Relaxed structures from a DFT study of interstitial H in a stack of orthorhombic Hf0.5Zr0.5O2 between TiN(111) electrodes with 5.6 more O per nm²

They can include metastable forms and reference structures, such as a clean host or a free molecule. Learned potentials proposed many of the starting structures, and made any amorphous part.

A periodic cell (HHf36N60O162Ti80Zr36), relaxed in r2SCAN:
375
Lattice="15.1531 0 0 0 10.5307 0 -0.4786 1.3889 25.1728" pbc="T T T"
Ti 1.71 2.508 0.025
Ti 7.67 2.549 0.009
Ti 4.643 2.58 0.026
Ti 9.165 5.08 0.033
Ti 6.125 5.208 0.009
Ti 12.281 5.273 0.004
Ti 1.686 7.786 0.043
Ti 4.626 7.854 0.018
Ti 9.176 10.376 0.049
Ti 3.189 5.14 0.073
Ti 7.641 7.876 0.053
Ti 10.77 7.891 0.061
Ti 3.149 10.388 0.052
N 13.763 0.861 1.04
N 12.237 3.477 0.986
N 10.719 6.059 1.044
N 1.647 0.789 1.133
N 4.667 0.803 1.126
N 7.679 0.802 1.129
N 10.709 0.813 1.082
N 6.171 3.448 1.12
N 0.169 3.451 1.07
N 1.63 6.045 1.117
N 7.688 6.067 1.106
N 13.771 6.108 1.113
N 0.129 8.718 1.077
N 6.158 8.725 1.141
N 12.275 8.753 1.092
N 3.168 3.416 1.173
N 9.173 3.405 1.151
N 4.67 6.089 1.15
N 3.154 8.681 1.177
N 9.201 8.667 1.156
Ti 12.258 1.724 2.234
Ti 13.772 4.335 2.236
Ti 0.109 1.687 2.274
Ti 3.14 1.678 2.312
Ti 6.178 1.696 2.312
Ti 9.214 1.691 2.286
Ti 1.643 4.312 2.292
Ti 4.685 4.306 2.336
Ti 7.673 4.304 2.321
Ti 10.716 4.311 2.258
Ti 0.109 6.96 2.297
Ti 3.175 6.955 2.331
Ti 6.177 6.958 2.313
Ti 9.213 6.955 2.294
Ti 12.261 6.975 2.293
Ti 1.643 9.585 2.297
Ti 4.675 9.569 2.325
Ti 7.693 9.577 2.337
Ti 10.722 9.585 2.29
Ti 13.755 9.618 2.256
N 1.631 2.567 3.538
N 10.734 2.572 3.517
N 13.762 2.582 3.5
N 0.119 5.205 3.524
N 9.21 5.184 3.54
N 12.247 5.208 3.503
N 1.629 7.831 3.539
N 10.737 7.833 3.537
N 13.766 7.848 3.52
N 0.119 10.477 3.525
N 9.208 10.456 3.549
N 12.252 10.491 3.505
N 4.673 2.549 3.57
N 7.699 2.546 3.569
N 3.155 5.195 3.559
N 6.182 5.179 3.571
N 4.676 7.822 3.58
N 7.7 7.811 3.573
N 6.18 10.447 3.572
N 3.157 10.463 3.56
Ti 12.262 3.462 4.743
Ti 1.631 0.826 4.785
Ti 4.682 0.801 4.812
Ti 7.684 0.778 4.819
Ti 10.729 0.815 4.773
Ti 13.764 0.816 4.765
Ti 3.155 3.443 4.802
Ti 6.199 3.401 4.841
Ti 9.221 3.445 4.788
Ti 0.113 3.456 4.765
Ti 7.687 6.045 4.816
Ti 1.631 6.087 4.787
Ti 4.679 6.066 4.812
Ti 10.721 6.075 4.778
Ti 13.767 6.073 4.779
Ti 0.114 8.722 4.772
Ti 3.148 8.709 4.804
Ti 6.198 8.668 4.842
Ti 9.221 8.701 4.795
Ti 12.268 8.729 4.758
N 12.255 1.719 5.937
N 1.632 4.34 5.948
N 10.734 4.349 5.929
N 12.257 6.98 5.947
N 10.738 9.618 5.927
N 6.182 1.639 6.033
N 0.126 1.696 5.972
N 3.153 1.712 5.955
N 9.232 1.67 5.973
N 4.661 4.293 5.998
N 7.71 4.265 6.037
N 13.752 4.335 5.962
N 6.183 6.902 6.033
N 9.233 6.934 5.976
N 0.128 6.961 5.974
N 3.156 6.978 5.958
N 7.711 9.532 6.039
N 1.634 9.61 5.955
N 4.66 9.561 5.995
N 13.758 9.607 5.957
Ti 1.67 2.599 7.046
Ti 10.761 2.623 7.027
Ti 13.763 2.597 7.047
Ti 3.127 5.243 7.05
Ti 12.197 5.217 7.023
Ti 1.673 7.861 7.049
Ti 10.765 7.894 7.031
Ti 13.768 7.866 7.048
Ti 12.206 10.49 7.021
Ti 7.721 2.47 7.104
Ti 4.643 2.553 7.098
Ti 6.175 5.131 7.102
Ti 0.134 5.2 7.059
Ti 9.24 5.197 7.085
Ti 7.725 7.734 7.106
Ti 4.647 7.824 7.097
Ti 6.173 10.397 7.107
Ti 0.131 10.467 7.055
Ti 3.136 10.511 7.051
Ti 9.248 10.461 7.081
O 1.615 0.869 8.326
O 10.743 0.88 8.259
O 3.152 3.507 8.286
O 12.285 3.509 8.324
O 1.618 6.132 8.33
O 10.738 6.163 8.272
O 3.156 8.774 8.287
O 12.295 8.79 8.302
O 4.55 0.645 8.543
O 7.538 0.64 8.542
O 13.963 0.821 8.528
O 6.355 3.251 8.537
O 9.353 3.28 8.518
O -0.037 3.444 8.525
O 4.545 5.913 8.534
O 7.528 5.898 8.527
O 13.975 6.086 8.539
O 6.365 8.531 8.549
O 9.353 8.542 8.51
O -0.043 8.714 8.539
Hf 0.469 1.78 9.783
Hf 13.463 4.418 9.771
Hf 0.465 7.04 9.79
Hf 13.465 9.676 9.766
Hf 5.882 1.555 9.888
Hf 8.031 4.188 9.871
Hf 5.867 6.814 9.885
Hf 8.014 9.458 9.854
Hf 10.615 1.949 9.993
Hf 3.307 4.58 10.022
Hf 10.583 7.193 10.021
Hf 3.317 9.844 10.023
O 12.079 5.786 10.604
O 12.088 11.077 10.617
O 1.846 3.174 10.651
O 9.25 5.739 10.712
O 1.848 8.44 10.654
O 9.315 11.059 10.744
O 4.604 3.129 10.777
O 12.025 3.249 10.848
O 4.615 8.404 10.784
O 12.022 8.517 10.815
O 1.918 0.629 10.864
O 6.672 5.209 10.921
O 1.907 5.891 10.867
O 7.206 2.606 10.958
O 7.202 7.85 10.962
O 6.73 10.507 10.973
O 14.514 3.185 11.134
O 14.508 8.442 11.148
O 14.58 11.069 11.132
O 9.483 3.287 11.247
O 14.57 5.816 11.156
O 9.436 8.623 11.185
O 4.458 0.657 11.262
O 4.439 5.929 11.258
Zr 10.858 10.001 12.049
Zr 13.053 1.901 12.133
Zr 3.084 2.103 12.089
Zr 10.862 4.681 12.081
Zr 13.049 7.19 12.148
Zr 3.087 7.371 12.094
Zr 0.906 4.543 12.172
Zr 0.912 9.811 12.165
O 10.661 6.797 12.267
Zr 8.437 1.666 12.405
Zr 5.486 4.316 12.42
Zr 8.455 7.003 12.413
Zr 5.476 9.599 12.444
O 1.661 3.05 13.437
O 11.835 3.18 13.393
O 12.415 5.617 13.355
O 2.139 5.835 13.434
O 7.099 5.753 13.436
O 1.658 8.322 13.444
O 11.915 8.522 13.407
O 12.308 10.963 13.402
O 2.122 11.094 13.443
O 6.875 3.106 13.473
O 6.901 8.379 13.465
O 7.044 11.006 13.481
O 4.326 2.639 13.698
O 4.345 7.91 13.698
O 9.62 10.509 13.667
O 9.68 5.174 13.771
O 14.211 2.419 13.874
O -0.177 5.045 13.931
O 14.211 7.677 13.879
O -0.224 10.337 13.884
O 9.221 2.546 14.068
O 4.729 5.222 14.092
O 9.215 7.845 14.12
O 4.698 10.494 14.109
Hf 10.916 1.575 14.596
Hf 10.944 6.851 14.55
Hf 0.733 1.547 14.702
Hf 3.045 4.219 14.651
Hf 8.116 4.223 14.729
Hf 13.271 4.162 14.651
Hf 0.738 6.812 14.698
Hf 5.863 6.869 14.74
Hf 3.033 9.479 14.666
Hf 8.114 9.511 14.745
Hf 13.262 9.471 14.676
Hf 5.83 1.613 14.752
O 12.218 5.589 15.829
O 11.873 2.937 15.884
O 11.862 8.211 15.885
O 12.208 10.841 15.908
O 1.768 2.931 15.956
O 6.804 2.968 16.019
O 2.12 5.568 15.966
O 7.152 5.598 15.99
O 1.771 8.194 15.967
O 6.821 8.232 16.022
O 2.104 10.83 15.98
O 7.14 10.871 16.006
O 9.852 6.329 16.325
O -0.278 1.011 16.449
O 9.829 1.035 16.361
O 4.144 3.677 16.396
O 14.245 3.662 16.443
O -0.259 6.286 16.448
O 4.145 8.945 16.403
O 14.266 8.934 16.429
O 4.798 1.09 16.526
O 9.169 3.697 16.458
O 4.806 6.359 16.499
O 9.16 8.993 16.499
Zr 10.859 4.564 17.121
Zr 8.206 1.915 17.25
Zr 13.213 1.905 17.197
Zr 13.229 7.191 17.157
Zr 10.837 9.825 17.211
Zr 3.131 1.933 17.282
Zr 0.75 4.543 17.25
Zr 5.763 4.562 17.288
Zr 3.144 7.194 17.27
Zr 8.252 7.174 17.266
Zr 0.748 9.813 17.286
Zr 5.775 9.815 17.289
O 11.848 3.192 18.441
O 12.23 5.819 18.389
O 11.879 8.45 18.443
O 12.207 11.096 18.502
O 1.777 3.236 18.567
O 6.841 3.252 18.595
O 2.106 5.86 18.559
O 7.156 5.889 18.555
O 1.797 8.502 18.578
O 6.832 8.518 18.62
O 2.093 11.141 18.583
O 7.17 11.131 18.559
O 9.801 5.178 18.804
O 14.272 2.503 18.92
O 14.275 7.811 18.915
O 9.23 2.522 18.966
O 4.179 2.565 19.012
O -0.287 5.165 18.965
O 4.731 5.176 19.002
O 4.192 7.83 19
O 9.246 7.807 18.994
O -0.284 10.42 19.022
O 4.74 10.443 19.007
O 9.823 10.406 18.975
Hf 13.187 4.239 19.673
Hf 10.942 6.865 19.686
Hf 13.197 9.49 19.735
Hf 0.716 1.646 19.82
Hf 5.832 1.637 19.787
Hf 10.874 1.629 19.753
Hf 3.1 4.264 19.836
Hf 8.27 4.271 19.771
Hf 0.715 6.897 19.768
Hf 5.831 6.917 19.804
Hf 3.141 9.52 19.844
Hf 8.215 9.489 19.858
O 12.202 5.578 20.913
O 11.867 2.958 21.02
O 11.815 8.235 21.005
O 7.101 5.476 21.09
O 7.127 10.79 21.104
O 12.247 10.922 21.092
O 1.713 2.942 21.163
O 6.771 2.911 21.217
O 2.084 5.591 21.159
O 9.704 6.134 21.166
O 6.853 8.121 21.238
O 1.694 8.222 21.175
O 2.131 10.836 21.174
O 14.24 3.616 21.316
O 9.254 3.558 21.422
O 4.73 6.243 21.421
O -0.331 6.322 21.405
O 14.163 8.936 21.416
O 4.754 11.514 21.427
O 9.76 11.473 21.373
O 4.118 3.59 21.538
O 4.152 8.83 21.539
O -0.294 11.521 21.52
O 9.244 8.848 21.612
Zr 8.224 1.878 22.247
Zr 10.919 9.82 22.212
Zr 3.148 1.871 22.285
Zr 13.305 2.058 22.338
Zr 10.873 4.634 22.26
Zr 8.232 6.787 22.297
Zr 3.131 7.07 22.331
Zr 0.607 9.764 22.267
Zr 5.656 4.607 22.393
Zr 0.48 4.67 22.358
Zr 5.69 9.875 22.393
Zr 13.273 7.208 22.518
H 8.768 8.855 23.1
O 11.685 6.216 23.298
O 9.444 5.386 23.644
O 14.062 5.447 23.59
O 11.822 3.188 23.711
O 11.821 8.74 23.739
O -0.314 2.994 23.804
O 6.959 5.772 23.765
O -0.275 8.389 23.813
O 7.156 10.999 23.787
O 5.671 3.167 23.923
O 1.443 5.71 23.895
O 4.185 5.7 23.861
O 8.604 8.318 23.933
O 5.676 8.476 23.948
O 1.206 10.903 23.92
O 10.194 10.892 23.93
O 4.189 10.957 23.862
O 13.284 11.139 23.866
O 8.627 2.873 23.98
O 2.701 2.974 23.968
O 2.688 8.28 23.96
Ti 10.138 3.95 25.124
Ti 13.365 4.015 25.07
Ti -0.383 6.616 25.096
Ti 13.298 9.238 25.111
Ti -0.312 11.882 25.143
Ti 11.75 11.89 25.138
Ti 5.69 11.854 25.165
